Relaxed crystal structures

SrCaZn (P4/nmm), relaxed in r2SCAN+rVV10:
{"group": "P4/nmm", "origin": 2, "cell": {"a": 3.819, "c": 13.614}, "sites": [["Sr", "2c", 0.25, 0.25, 0.1283], ["Ca", "2c", 0.25, 0.25, 0.3936], ["Zn", "2c", 0.25, 0.25, 0.7274]]}

BaCaZn (P4/nmm), relaxed in r2SCAN+rVV10:
{"group": "P4/nmm", "origin": 2, "cell": {"a": 3.892, "c": 14.005}, "sites": [["Ba", "2c", 0.25, 0.25, 0.1379], ["Ca", "2c", 0.25, 0.25, 0.3995], ["Zn", "2c", 0.25, 0.25, 0.7112]]}

SrCaCd (P4/nmm), relaxed in r2SCAN+rVV10:
{"group": "P4/nmm", "origin": 2, "cell": {"a": 3.962, "c": 13.693}, "sites": [["Sr", "2c", 0.25, 0.25, 0.1243], ["Ca", "2c", 0.25, 0.25, 0.3997], ["Cd", "2c", 0.25, 0.25, 0.7249]]}

ScNbTc (P4/nmm), relaxed in r2SCAN+rVV10:
{"group": "P4/nmm", "origin": 2, "cell": {"a": 3.208, "c": 10.624}, "sites": [["Sc", "2c", 0.25, 0.25, 0.1223], ["Nb", "2c", 0.25, 0.25, 0.415], ["Tc", "2c", 0.25, 0.25, 0.7228]]}

ZrNbMo (P4/nmm), relaxed in r2SCAN+rVV10:
{"group": "P4/nmm", "origin": 2, "cell": {"a": 3.275, "c": 10.393}, "sites": [["Zr", "2c", 0.25, 0.25, 0.1088], ["Nb", "2c", 0.25, 0.25, 0.4144], ["Mo", "2c", 0.25, 0.25, 0.7299]]}

SrCaMg (P4/nmm), relaxed in r2SCAN+rVV10:
{"group": "P4/nmm", "origin": 2, "cell": {"a": 4.119, "c": 13.761}, "sites": [["Sr", "2c", 0.25, 0.25, 0.1182], ["Ca", "2c", 0.25, 0.25, 0.408], ["Mg", "2c", 0.25, 0.25, 0.7225]]}
